Relaxed structures from a DFT study of RhH(PF3)4 adsorbed on Si-terminated MnP-type RhSi(011) (axes b < a < c) precovered with 5.1 I per nm²

They can include metastable forms and reference structures, such as a clean host or a free molecule. Learned potentials proposed many of the starting structures, and made any amorphous part.

A slab (F12HI8P4Rh49Si48), relaxed in rev-vdW-DF2 with the first 48 atoms held:
122
Lattice="13.2151 0 0 -5.5688 11.9845 0 0 0 30" pbc="T T F"
Si 12.645 1.027 6
Si 5.431 1.414 6
Si 7.949 4.023 6
Si 0.735 4.41 6
Si 3.253 7.019 6
Si 9.255 7.406 6
Si -1.443 10.016 6
Si 4.559 10.403 6
Rh 10.353 0.718 6.726
Rh 1.421 2.201 6.726
Rh 5.657 3.714 6.726
Rh 9.94 5.197 6.726
Rh 0.961 6.71 6.726
Rh 5.244 8.194 6.726
Rh -3.735 9.707 6.726
Rh 0.548 11.19 6.726
Rh 3.475 0.243 6.992
Rh 7.711 1.756 6.992
Rh -1.221 3.239 6.992
Rh 3.015 4.752 6.992
Rh 7.298 6.235 6.992
Rh -1.681 7.748 6.992
Rh 2.602 9.231 6.992
Rh 6.838 10.744 6.992
Si 3.701 2.543 7.718
Si 9.702 2.93 7.718
Si -0.995 5.539 7.718
Si 5.006 5.926 7.718
Si 7.524 8.535 7.718
Si 0.31 8.922 7.718
Si 2.828 11.531 7.718
Si -4.386 11.918 7.718
Si 0.161 2.173 8.795
Si 6.162 2.559 8.795
Si 8.68 5.169 8.795
Si 1.466 5.556 8.795
Si 3.984 8.165 8.795
Si -3.23 8.552 8.795
Si -0.712 11.161 8.795
Si 5.289 11.548 8.795
Rh 6.848 0.35 9.521
Rh 11.084 1.863 9.521
Rh 2.152 3.346 9.521
Rh 6.388 4.859 9.521
Rh -2.544 6.343 9.521
Rh 1.692 7.856 9.521
Rh 5.975 9.339 9.521
Rh -3.004 10.852 9.521
Rh -0.463 4.389 9.745
Rh 3.742 5.923 9.726
Rh 8.054 7.405 9.746
Rh 3.356 10.385 9.719
Rh 7.571 11.915 9.716
Rh 4.226 1.409 9.779
Rh 8.447 2.931 9.761
Rh -0.944 8.917 9.794
Si 9.142 0.701 10.477
Si 1.917 1.098 10.512
Si 4.422 3.729 10.513
Si 10.491 4.05 10.499
Si -0.255 6.688 10.536
Si 5.759 7.065 10.501
Si 8.232 9.7 10.483
Si 1.074 10.053 10.483
Si 5.623 0.431 11.579
Si 9.415 6.422 11.579
Si -2.435 9.774 11.589
Si 11.725 0.802 11.656
Si 0.99 3.442 11.674
Si 6.957 3.878 11.668
Si 2.256 6.779 11.697
Si 4.76 9.433 11.688
Rh 7.674 1.618 12.231
Rh 2.425 9.154 12.221
Rh 6.839 10.571 12.215
Rh 3.341 0.136 12.271
Rh -1.334 3.149 12.341
Rh 3.052 4.582 12.251
Rh 7.123 6.197 12.27
Rh -1.724 7.578 12.319
Rh 0.75 1.161 12.514
Rh 5.034 2.602 12.519
Rh 9.242 4.153 12.463
Rh 0.296 5.623 12.536
Rh 4.51 7.156 12.456
Rh 8.823 8.599 12.544
Rh -0.193 10.139 12.538
Rh 4.119 11.631 12.503
Si 9.956 1.934 13.057
Si -4.198 10.925 13.125
Si 1.843 11.297 13.095
Si -2.064 5.354 13.19
Si 2.74 2.385 13.296
Si 5.219 4.983 13.294
Si 0.58 7.934 13.316
Si 6.486 8.359 13.272
I 6.525 1.58 14.719
I -1.747 10.959 14.731
I -3.122 7.458 14.764
I -0.563 4.272 15.036
I 6.086 8.997 15.668
I 2.524 2.436 15.8
I 5.496 5.098 15.777
I 1.067 7.84 15.774
F 12.684 0.616 16.014
F 9.041 3.98 16.039
H 9.926 1.284 16.11
F 2.928 10.824 16.081
P 12.109 0.804 17.465
P 9.297 3.408 17.484
P 2.978 11.54 17.482
Rh 9.943 1.283 17.721
F 1.419 11.692 17.709
F -0.032 1.821 18.028
F 10.233 4.568 18.014
F 7.147 11.489 18.13
F 7.965 3.907 18.176
F 3.182 10.264 18.392
P 9.942 1.287 19.969
F 10.636 0.101 20.731
F 8.564 1.276 20.726
F 10.617 2.486 20.73

A slab (F12HI8P4Rh49Si48), relaxed in rev-vdW-DF2 with the first 48 atoms held:
122
Lattice="13.2151 0 0 -5.5688 11.9845 0 0 0 30" pbc="T T F"
Si 12.645 1.027 6
Si 5.431 1.414 6
Si 7.949 4.023 6
Si 0.735 4.41 6
Si 3.253 7.019 6
Si 9.255 7.406 6
Si -1.443 10.016 6
Si 4.559 10.403 6
Rh 10.353 0.718 6.726
Rh 1.421 2.201 6.726
Rh 5.657 3.714 6.726
Rh 9.94 5.197 6.726
Rh 0.961 6.71 6.726
Rh 5.244 8.194 6.726
Rh -3.735 9.707 6.726
Rh 0.548 11.19 6.726
Rh 3.475 0.243 6.992
Rh 7.711 1.756 6.992
Rh -1.221 3.239 6.992
Rh 3.015 4.752 6.992
Rh 7.298 6.235 6.992
Rh -1.681 7.748 6.992
Rh 2.602 9.231 6.992
Rh 6.838 10.744 6.992
Si 3.701 2.543 7.718
Si 9.702 2.93 7.718
Si -0.995 5.539 7.718
Si 5.006 5.926 7.718
Si 7.524 8.535 7.718
Si 0.31 8.922 7.718
Si 2.828 11.531 7.718
Si -4.386 11.918 7.718
Si 0.161 2.173 8.795
Si 6.162 2.559 8.795
Si 8.68 5.169 8.795
Si 1.466 5.556 8.795
Si 3.984 8.165 8.795
Si -3.23 8.552 8.795
Si -0.712 11.161 8.795
Si 5.289 11.548 8.795
Rh 6.848 0.35 9.521
Rh 11.084 1.863 9.521
Rh 2.152 3.346 9.521
Rh 6.388 4.859 9.521
Rh -2.544 6.343 9.521
Rh 1.692 7.856 9.521
Rh 5.975 9.339 9.521
Rh -3.004 10.852 9.521
Rh 8.454 2.941 9.732
Rh 3.758 5.938 9.732
Rh -0.938 8.933 9.734
Rh 7.581 11.929 9.733
Rh 4.22 1.396 9.776
Rh -0.475 4.393 9.777
Rh 8.043 7.389 9.777
Rh 3.347 10.384 9.777
Si 9.093 0.724 10.472
Si 1.911 1.106 10.531
Si 4.397 3.72 10.472
Si 10.43 4.101 10.53
Si -0.298 6.717 10.473
Si 5.733 7.098 10.533
Si 8.221 9.712 10.472
Si 1.038 10.094 10.534
Si 11.682 0.793 11.6
Si 6.985 3.791 11.6
Si 2.291 6.79 11.602
Si -2.404 9.783 11.601
Si 5.673 0.456 11.673
Si 0.977 3.453 11.673
Si 9.496 6.449 11.674
Si 4.8 9.444 11.674
Rh 7.712 1.603 12.225
Rh 3.018 4.602 12.226
Rh -1.678 7.595 12.23
Rh 6.84 10.591 12.226
Rh 3.342 0.181 12.287
Rh -1.354 3.174 12.286
Rh 7.165 6.172 12.288
Rh 2.47 9.17 12.292
Rh 5.006 2.647 12.451
Rh 0.312 5.643 12.453
Rh 8.832 8.639 12.453
Rh 4.134 11.635 12.451
Rh 0.693 1.171 12.593
Rh 9.211 4.165 12.588
Rh 4.518 7.165 12.599
Rh -0.177 10.161 12.598
Si 9.912 1.938 13.096
Si 5.217 4.935 13.1
Si 0.52 7.931 13.102
Si -4.177 10.928 13.095
Si 2.722 2.407 13.277
Si -1.973 5.396 13.272
Si 6.549 8.397 13.281
Si 1.852 11.395 13.284
I 12.251 1.972 14.766
I 7.543 4.977 14.77
I 2.865 7.976 14.771
I -1.827 10.98 14.761
I 2.792 2.848 15.75
I -1.92 5.753 15.759
I 6.65 8.807 15.762
I 1.942 11.83 15.763
F -0.035 8.834 16.98
H -2.889 8.829 17.616
F -4.281 11.407 17.588
F 3.387 0.3 18.293
F 0.044 7.047 18.544
P -0.452 8.546 18.474
F 9.253 6.165 18.672
P -3.218 11.173 18.728
F 7.651 7.851 19.113
Rh -2.508 9.098 19.155
F 0.796 9.202 19.192
P 9.156 7.527 19.462
F 1.642 0.013 19.877
F 8.921 6.934 20.909
P -1.986 9.434 21.317
F -1.057 10.644 21.696
F -1.227 8.302 22.1
F -3.145 9.695 22.345

A slab (F12HI8P4Rh49Si48), relaxed in rev-vdW-DF2 with the first 48 atoms held:
122
Lattice="13.2151 0 0 -5.5688 11.9845 0 0 0 30" pbc="T T F"
Si 12.645 1.027 6
Si 5.431 1.414 6
Si 7.949 4.023 6
Si 0.735 4.41 6
Si 3.253 7.019 6
Si 9.255 7.406 6
Si -1.443 10.016 6
Si 4.559 10.403 6
Rh 10.353 0.718 6.726
Rh 1.421 2.201 6.726
Rh 5.657 3.714 6.726
Rh 9.94 5.197 6.726
Rh 0.961 6.71 6.726
Rh 5.244 8.194 6.726
Rh -3.735 9.707 6.726
Rh 0.548 11.19 6.726
Rh 3.475 0.243 6.992
Rh 7.711 1.756 6.992
Rh -1.221 3.239 6.992
Rh 3.015 4.752 6.992
Rh 7.298 6.235 6.992
Rh -1.681 7.748 6.992
Rh 2.602 9.231 6.992
Rh 6.838 10.744 6.992
Si 3.701 2.543 7.718
Si 9.702 2.93 7.718
Si -0.995 5.539 7.718
Si 5.006 5.926 7.718
Si 7.524 8.535 7.718
Si 0.31 8.922 7.718
Si 2.828 11.531 7.718
Si -4.386 11.918 7.718
Si 0.161 2.173 8.795
Si 6.162 2.559 8.795
Si 8.68 5.169 8.795
Si 1.466 5.556 8.795
Si 3.984 8.165 8.795
Si -3.23 8.552 8.795
Si -0.712 11.161 8.795
Si 5.289 11.548 8.795
Rh 6.848 0.35 9.521
Rh 11.084 1.863 9.521
Rh 2.152 3.346 9.521
Rh 6.388 4.859 9.521
Rh -2.544 6.343 9.521
Rh 1.692 7.856 9.521
Rh 5.975 9.339 9.521
Rh -3.004 10.852 9.521
Rh 8.454 2.941 9.732
Rh 3.758 5.938 9.732
Rh -0.938 8.933 9.734
Rh 7.581 11.929 9.733
Rh 4.22 1.396 9.776
Rh -0.475 4.393 9.777
Rh 8.043 7.389 9.777
Rh 3.347 10.384 9.777
Si 9.093 0.724 10.472
Si 1.91 1.106 10.53
Si 4.397 3.72 10.472
Si 10.43 4.101 10.53
Si -0.298 6.717 10.473
Si 5.733 7.098 10.533
Si 8.221 9.712 10.472
Si 1.038 10.094 10.534
Si 11.681 0.793 11.6
Si 6.985 3.791 11.6
Si 2.291 6.79 11.602
Si -2.404 9.783 11.601
Si 5.673 0.456 11.674
Si 0.977 3.453 11.673
Si 9.496 6.449 11.674
Si 4.799 9.444 11.674
Rh 7.712 1.603 12.226
Rh 3.018 4.602 12.226
Rh -1.678 7.595 12.23
Rh 6.84 10.591 12.226
Rh 3.342 0.181 12.287
Rh -1.354 3.174 12.286
Rh 7.165 6.172 12.288
Rh 2.469 9.169 12.292
Rh 5.006 2.647 12.451
Rh 0.312 5.643 12.453
Rh 8.831 8.639 12.453
Rh 4.134 11.635 12.451
Rh 0.693 1.171 12.593
Rh 9.211 4.165 12.588
Rh 4.518 7.164 12.598
Rh -0.178 10.161 12.597
Si 9.912 1.938 13.096
Si 5.217 4.935 13.1
Si 0.52 7.931 13.102
Si -4.177 10.928 13.095
Si 2.722 2.407 13.276
Si -1.973 5.396 13.273
Si 6.548 8.397 13.28
Si 1.852 11.395 13.284
I 12.251 1.971 14.766
I 7.542 4.978 14.77
I 2.862 7.975 14.771
I -1.83 10.983 14.762
I 2.79 2.856 15.748
I -1.92 5.75 15.76
I 6.647 8.809 15.762
I 1.94 11.827 15.763
F -0.081 8.839 16.986
H -2.944 8.868 17.599
F -4.315 11.456 17.569
F 3.353 0.331 18.296
P -0.512 8.565 18.478
F 9.144 6.228 18.605
F -0.02 7.064 18.565
P -3.263 11.21 18.717
F 7.571 7.918 19.133
Rh -2.571 9.129 19.142
F 0.732 9.223 19.201
P 9.081 7.566 19.436
F 1.592 0.05 19.864
F 8.871 6.934 20.871
P -2.062 9.455 21.308
F -1.134 10.663 21.697
F -1.308 8.32 22.092
F -3.226 9.714 22.331

A slab (F12HI8P4Rh49Si48), relaxed in rev-vdW-DF2 with the first 48 atoms held:
122
Lattice="13.2151 0 0 -5.5688 11.9845 0 0 0 30" pbc="T T F"
Si 12.645 1.027 6
Si 5.431 1.414 6
Si 7.949 4.023 6
Si 0.735 4.41 6
Si 3.253 7.019 6
Si 9.255 7.406 6
Si -1.443 10.016 6
Si 4.559 10.403 6
Rh 10.353 0.718 6.726
Rh 1.421 2.201 6.726
Rh 5.657 3.714 6.726
Rh 9.94 5.197 6.726
Rh 0.961 6.71 6.726
Rh 5.244 8.194 6.726
Rh -3.735 9.707 6.726
Rh 0.548 11.19 6.726
Rh 3.475 0.243 6.992
Rh 7.711 1.756 6.992
Rh -1.221 3.239 6.992
Rh 3.015 4.752 6.992
Rh 7.298 6.235 6.992
Rh -1.681 7.748 6.992
Rh 2.602 9.231 6.992
Rh 6.838 10.744 6.992
Si 3.701 2.543 7.718
Si 9.702 2.93 7.718
Si -0.995 5.539 7.718
Si 5.006 5.926 7.718
Si 7.524 8.535 7.718
Si 0.31 8.922 7.718
Si 2.828 11.531 7.718
Si -4.386 11.918 7.718
Si 0.161 2.173 8.795
Si 6.162 2.559 8.795
Si 8.68 5.169 8.795
Si 1.466 5.556 8.795
Si 3.984 8.165 8.795
Si -3.23 8.552 8.795
Si -0.712 11.161 8.795
Si 5.289 11.548 8.795
Rh 6.848 0.35 9.521
Rh 11.084 1.863 9.521
Rh 2.152 3.346 9.521
Rh 6.388 4.859 9.521
Rh -2.544 6.343 9.521
Rh 1.692 7.856 9.521
Rh 5.975 9.339 9.521
Rh -3.004 10.852 9.521
Rh 8.454 2.941 9.732
Rh 3.758 5.937 9.735
Rh -0.938 8.932 9.733
Rh 7.581 11.929 9.733
Rh 4.22 1.396 9.775
Rh -0.475 4.393 9.778
Rh 8.043 7.388 9.776
Rh 3.347 10.384 9.775
Si 9.095 0.723 10.47
Si 1.909 1.107 10.532
Si 4.395 3.72 10.473
Si 10.431 4.101 10.529
Si -0.297 6.716 10.474
Si 5.734 7.098 10.53
Si 8.22 9.712 10.472
Si 1.037 10.094 10.53
Si 11.685 0.795 11.602
Si 6.98 3.788 11.598
Si 2.29 6.785 11.602
Si -2.406 9.78 11.599
Si 5.672 0.454 11.672
Si 0.977 3.452 11.676
Si 9.494 6.447 11.673
Si 4.801 9.444 11.672
Rh 7.711 1.601 12.222
Rh 3.016 4.597 12.232
Rh -1.679 7.595 12.228
Rh 6.84 10.59 12.227
Rh 3.341 0.176 12.282
Rh -1.353 3.176 12.291
Rh 7.162 6.17 12.284
Rh 2.47 9.169 12.284
Rh 5.005 2.644 12.449
Rh 0.311 5.644 12.457
Rh 8.83 8.637 12.451
Rh 4.134 11.635 12.451
Rh 0.696 1.17 12.598
Rh 9.206 4.164 12.58
Rh 4.518 7.163 12.595
Rh -0.179 10.159 12.595
Si 9.91 1.939 13.092
Si 5.215 4.932 13.104
Si 0.52 7.931 13.1
Si -4.177 10.925 13.098
Si 2.726 2.4 13.282
Si -1.979 5.397 13.27
Si 6.549 8.395 13.282
Si 1.851 11.394 13.28
I 12.262 1.993 14.771
I 7.509 4.968 14.768
I 2.89 7.997 14.755
I -1.842 10.966 14.758
I 2.856 2.757 15.77
I -2.011 5.794 15.755
I 6.655 8.8 15.764
I 1.94 11.828 15.758
F 0.034 8.798 16.952
F 1.415 5.771 17.125
F -2.145 8.87 17.942
F 2.921 7.103 18.401
P -0.638 8.703 18.382
P 1.643 6.209 18.613
F -0.404 10.199 18.832
F -0.926 3.913 19.075
F 2.351 4.909 19.141
F 10.364 5.31 19.332
P -1.361 5.225 19.843
Rh -0.083 7.053 19.776
H -1.316 7.658 20.617
F -1.673 4.569 21.245
P 1.02 7.603 21.635
F 2.571 7.322 21.76
F 1.024 9.11 22.1
F 0.563 6.971 23.006

A slab (F12HI8P4Rh49Si48), relaxed in rev-vdW-DF2 with the first 48 atoms held:
122
Lattice="13.2151 0 0 -5.5688 11.9845 0 0 0 30" pbc="T T F"
Si 12.645 1.027 6
Si 5.431 1.414 6
Si 7.949 4.023 6
Si 0.735 4.41 6
Si 3.253 7.019 6
Si 9.255 7.406 6
Si -1.443 10.016 6
Si 4.559 10.403 6
Rh 10.353 0.718 6.726
Rh 1.421 2.201 6.726
Rh 5.657 3.714 6.726
Rh 9.94 5.197 6.726
Rh 0.961 6.71 6.726
Rh 5.244 8.194 6.726
Rh -3.735 9.707 6.726
Rh 0.548 11.19 6.726
Rh 3.475 0.243 6.992
Rh 7.711 1.756 6.992
Rh -1.221 3.239 6.992
Rh 3.015 4.752 6.992
Rh 7.298 6.235 6.992
Rh -1.681 7.748 6.992
Rh 2.602 9.231 6.992
Rh 6.838 10.744 6.992
Si 3.701 2.543 7.718
Si 9.702 2.93 7.718
Si -0.995 5.539 7.718
Si 5.006 5.926 7.718
Si 7.524 8.535 7.718
Si 0.31 8.922 7.718
Si 2.828 11.531 7.718
Si -4.386 11.918 7.718
Si 0.161 2.173 8.795
Si 6.162 2.559 8.795
Si 8.68 5.169 8.795
Si 1.466 5.556 8.795
Si 3.984 8.165 8.795
Si -3.23 8.552 8.795
Si -0.712 11.161 8.795
Si 5.289 11.548 8.795
Rh 6.848 0.35 9.521
Rh 11.084 1.863 9.521
Rh 2.152 3.346 9.521
Rh 6.388 4.859 9.521
Rh -2.544 6.343 9.521
Rh 1.692 7.856 9.521
Rh 5.975 9.339 9.521
Rh -3.004 10.852 9.521
Rh 8.454 2.941 9.732
Rh 3.758 5.937 9.734
Rh -0.938 8.933 9.734
Rh 7.581 11.929 9.732
Rh 4.22 1.396 9.775
Rh -0.476 4.392 9.778
Rh 8.044 7.389 9.778
Rh 3.347 10.385 9.776
Si 9.094 0.724 10.47
Si 1.91 1.106 10.532
Si 4.397 3.72 10.473
Si 10.429 4.102 10.534
Si -0.3 6.716 10.475
Si 5.735 7.097 10.531
Si 8.221 9.712 10.472
Si 1.038 10.094 10.529
Si 11.683 0.797 11.601
Si 6.986 3.793 11.601
Si 2.287 6.785 11.6
Si -2.405 9.781 11.601
Si 5.673 0.457 11.671
Si 0.977 3.452 11.675
Si 9.497 6.449 11.676
Si 4.799 9.444 11.672
Rh 7.713 1.605 12.224
Rh 3.016 4.597 12.228
Rh -1.679 7.596 12.232
Rh 6.839 10.593 12.224
Rh 3.342 0.179 12.285
Rh -1.354 3.176 12.291
Rh 7.165 6.174 12.29
Rh 2.469 9.168 12.284
Rh 4.135 11.636 12.449
Rh 5.007 2.647 12.451
Rh 0.31 5.642 12.454
Rh 8.829 8.64 12.454
Rh 0.694 1.172 12.598
Rh 9.212 4.168 12.595
Rh 4.513 7.162 12.589
Rh -0.176 10.158 12.594
Si 9.912 1.939 13.097
Si 5.215 4.935 13.099
Si 0.522 7.929 13.104
Si -4.18 10.928 13.091
Si 2.725 2.404 13.284
Si -1.974 5.4 13.285
Si 6.542 8.398 13.279
Si 1.853 11.393 13.274
I 12.252 1.981 14.771
I 7.541 4.983 14.772
I 2.846 7.976 14.764
I -1.802 10.969 14.754
I 2.825 2.783 15.768
I -1.912 5.81 15.765
I 6.57 8.824 15.756
I 1.953 11.844 15.751
F 0.256 8.5 17.208
F -3.452 9.106 17.507
H -0.951 11.126 17.726
F -4.014 11.392 17.798
F 1.909 9.449 18.624
P -3.22 10.261 18.56
P 0.366 9.114 18.657
F 6.466 1.251 18.995
F 4.208 1.958 19.055
Rh -1.138 10.654 19.255
F 0.466 7.762 19.473
P 5.092 0.769 19.602
F -4.346 9.848 19.591
F 5.296 1.304 21.076
P -1.393 10.037 21.401
F -1.94 8.598 21.718
F -0.135 10.023 22.344
F -2.363 10.866 22.319

A slab (F12HI8P4Rh49Si48), relaxed in rev-vdW-DF2 with the first 48 atoms held:
122
Lattice="13.2151 0 0 -5.5688 11.9845 0 0 0 30" pbc="T T F"
Si 12.645 1.027 6
Si 5.431 1.414 6
Si 7.949 4.023 6
Si 0.735 4.41 6
Si 3.253 7.02 6
Si 9.254 7.406 6
Si -1.443 10.016 6
Si 4.558 10.403 6
Rh 10.353 0.718 6.726
Rh 1.421 2.201 6.726
Rh 5.657 3.714 6.726
Rh 9.94 5.197 6.726
Rh 0.961 6.71 6.726
Rh 5.244 8.194 6.726
Rh -3.735 9.706 6.726
Rh 0.548 11.19 6.726
Rh 3.475 0.243 6.992
Rh 7.711 1.756 6.992
Rh -1.221 3.239 6.992
Rh 3.015 4.752 6.992
Rh 7.298 6.235 6.992
Rh -1.681 7.748 6.992
Rh 2.602 9.231 6.992
Rh 6.838 10.744 6.992
Si 3.701 2.543 7.718
Si 9.702 2.93 7.718
Si -0.995 5.539 7.718
Si 5.006 5.926 7.718
Si 7.524 8.535 7.718
Si 0.31 8.922 7.718
Si 2.828 11.531 7.718
Si -4.386 11.918 7.718
Si 0.161 2.173 8.795
Si 6.162 2.559 8.795
Si 8.68 5.169 8.795
Si 1.466 5.556 8.795
Si 3.984 8.165 8.795
Si -3.23 8.552 8.795
Si -0.712 11.161 8.795
Si 5.289 11.548 8.795
Rh 6.848 0.35 9.521
Rh 11.084 1.863 9.521
Rh 2.152 3.346 9.521
Rh 6.388 4.86 9.521
Rh -2.544 6.343 9.521
Rh 1.692 7.856 9.521
Rh 5.975 9.339 9.521
Rh -3.004 10.852 9.521
Rh 8.454 2.942 9.732
Rh 3.758 5.938 9.734
Rh -0.938 8.933 9.735
Rh 7.582 11.929 9.733
Rh 4.22 1.396 9.776
Rh -0.476 4.392 9.778
Rh 8.044 7.389 9.778
Rh 3.348 10.385 9.776
Si 9.095 0.724 10.471
Si 1.91 1.106 10.533
Si 4.398 3.72 10.473
Si 10.43 4.102 10.534
Si -0.3 6.716 10.475
Si 5.735 7.097 10.531
Si 8.222 9.712 10.472
Si 1.038 10.094 10.53
Si 11.684 0.797 11.601
Si 6.986 3.793 11.601
Si 2.287 6.785 11.6
Si -2.405 9.782 11.601
Si 5.673 0.457 11.672
Si 0.977 3.452 11.675
Si 9.497 6.449 11.676
Si 4.8 9.444 11.672
Rh 7.713 1.605 12.224
Rh 3.016 4.597 12.229
Rh -1.678 7.596 12.232
Rh 6.839 10.593 12.224
Rh 3.342 0.179 12.285
Rh -1.354 3.177 12.291
Rh 7.165 6.174 12.29
Rh 2.47 9.168 12.284
Rh 4.135 11.636 12.45
Rh 5.007 2.647 12.452
Rh 0.31 5.643 12.455
Rh 8.829 8.64 12.455
Rh 0.695 1.172 12.598
Rh 9.212 4.168 12.594
Rh 4.513 7.162 12.589
Rh -0.176 10.158 12.595
Si 9.912 1.939 13.097
Si 5.215 4.935 13.099
Si 0.522 7.929 13.104
Si -4.179 10.928 13.092
Si 2.725 2.404 13.284
Si -1.974 5.4 13.285
Si 6.543 8.398 13.279
Si 1.853 11.393 13.274
I 12.252 1.982 14.771
I 7.54 4.982 14.772
I 2.851 7.976 14.763
I -1.803 10.968 14.755
I 2.825 2.783 15.769
I -1.914 5.808 15.766
I 6.575 8.824 15.756
I 1.953 11.843 15.751
F 0.262 8.49 17.181
F -3.446 9.097 17.52
H -0.938 11.108 17.726
F -3.997 11.383 17.824
P 0.382 9.09 18.636
F 1.928 9.416 18.6
P -3.201 10.246 18.576
F 6.504 1.221 19.008
F 4.248 1.934 19.046
Rh -1.112 10.631 19.254
F 0.478 7.729 19.438
P 5.123 0.744 19.603
F -4.32 9.833 19.615
F 5.316 1.281 21.078
P -1.346 10.005 21.4
F -1.896 8.567 21.717
F -0.077 9.98 22.328
F -2.301 10.834 22.333

A slab (I8Rh48Si48), relaxed in rev-vdW-DF2 with the first 48 atoms held:
104
Lattice="13.2151 0 0 -5.5688 11.9845 0 0 0 30" pbc="T T F"
Si 12.645 1.027 6
Si 5.431 1.414 6
Si 7.949 4.023 6
Si 0.735 4.41 6
Si 3.253 7.019 6
Si 9.255 7.406 6
Si -1.443 10.016 6
Si 4.559 10.403 6
Rh 10.353 0.718 6.726
Rh 1.421 2.201 6.726
Rh 5.657 3.714 6.726
Rh 9.94 5.197 6.726
Rh 0.961 6.71 6.726
Rh 5.244 8.194 6.726
Rh -3.735 9.707 6.726
Rh 0.548 11.19 6.726
Rh 3.475 0.243 6.992
Rh 7.711 1.756 6.992
Rh -1.221 3.239 6.992
Rh 3.015 4.752 6.992
Rh 7.298 6.235 6.992
Rh -1.681 7.748 6.992
Rh 2.602 9.231 6.992
Rh 6.838 10.744 6.992
Si 3.701 2.543 7.718
Si 9.702 2.93 7.718
Si -0.995 5.539 7.718
Si 5.006 5.926 7.718
Si 7.524 8.535 7.718
Si 0.31 8.922 7.718
Si 2.828 11.531 7.718
Si -4.386 11.918 7.718
Si 0.161 2.173 8.795
Si 6.162 2.559 8.795
Si 8.68 5.169 8.795
Si 1.466 5.556 8.795
Si 3.984 8.165 8.795
Si -3.23 8.552 8.795
Si -0.712 11.161 8.795
Si 5.289 11.548 8.795
Rh 6.848 0.35 9.521
Rh 11.084 1.863 9.521
Rh 2.152 3.346 9.521
Rh 6.388 4.859 9.521
Rh -2.544 6.343 9.521
Rh 1.692 7.856 9.521
Rh 5.975 9.339 9.521
Rh -3.004 10.852 9.521
Rh 8.454 2.941 9.733
Rh 3.758 5.937 9.733
Rh -0.938 8.933 9.733
Rh 7.581 11.929 9.733
Rh 4.22 1.396 9.777
Rh -0.476 4.392 9.777
Rh 8.043 7.388 9.777
Rh 3.347 10.384 9.777
Si 9.094 0.724 10.472
Si 1.91 1.105 10.532
Si 4.398 3.72 10.471
Si 10.429 4.102 10.532
Si -0.298 6.716 10.472
Si 5.733 7.098 10.532
Si 8.221 9.712 10.472
Si 1.038 10.094 10.531
Si 11.682 0.794 11.6
Si 6.986 3.79 11.601
Si 2.289 6.786 11.6
Si -2.406 9.783 11.6
Si 5.672 0.455 11.674
Si 0.976 3.451 11.674
Si 9.495 6.447 11.674
Si 4.799 9.444 11.674
Rh 7.712 1.602 12.226
Rh 3.016 4.599 12.225
Rh -1.68 7.595 12.226
Rh 6.84 10.591 12.226
Rh 3.341 0.179 12.287
Rh -1.355 3.175 12.287
Rh 7.164 6.172 12.288
Rh 2.468 9.167 12.287
Rh 5.006 2.646 12.451
Rh 0.31 5.642 12.451
Rh 8.829 8.638 12.451
Rh 4.133 11.634 12.451
Rh 0.693 1.171 12.594
Rh 9.213 4.167 12.595
Rh 4.516 7.163 12.594
Rh -0.18 10.159 12.594
Si 9.911 1.938 13.096
Si 5.215 4.934 13.096
Si 0.519 7.93 13.097
Si -4.177 10.926 13.096
Si 2.724 2.404 13.28
Si -1.972 5.4 13.28
Si 6.546 8.396 13.28
Si 1.851 11.392 13.28
I 12.246 1.981 14.767
I 7.553 4.978 14.767
I 2.853 7.973 14.768
I -1.841 10.97 14.767
I 2.804 2.817 15.761
I -1.89 5.812 15.762
I 6.623 8.809 15.762
I 1.932 11.803 15.761
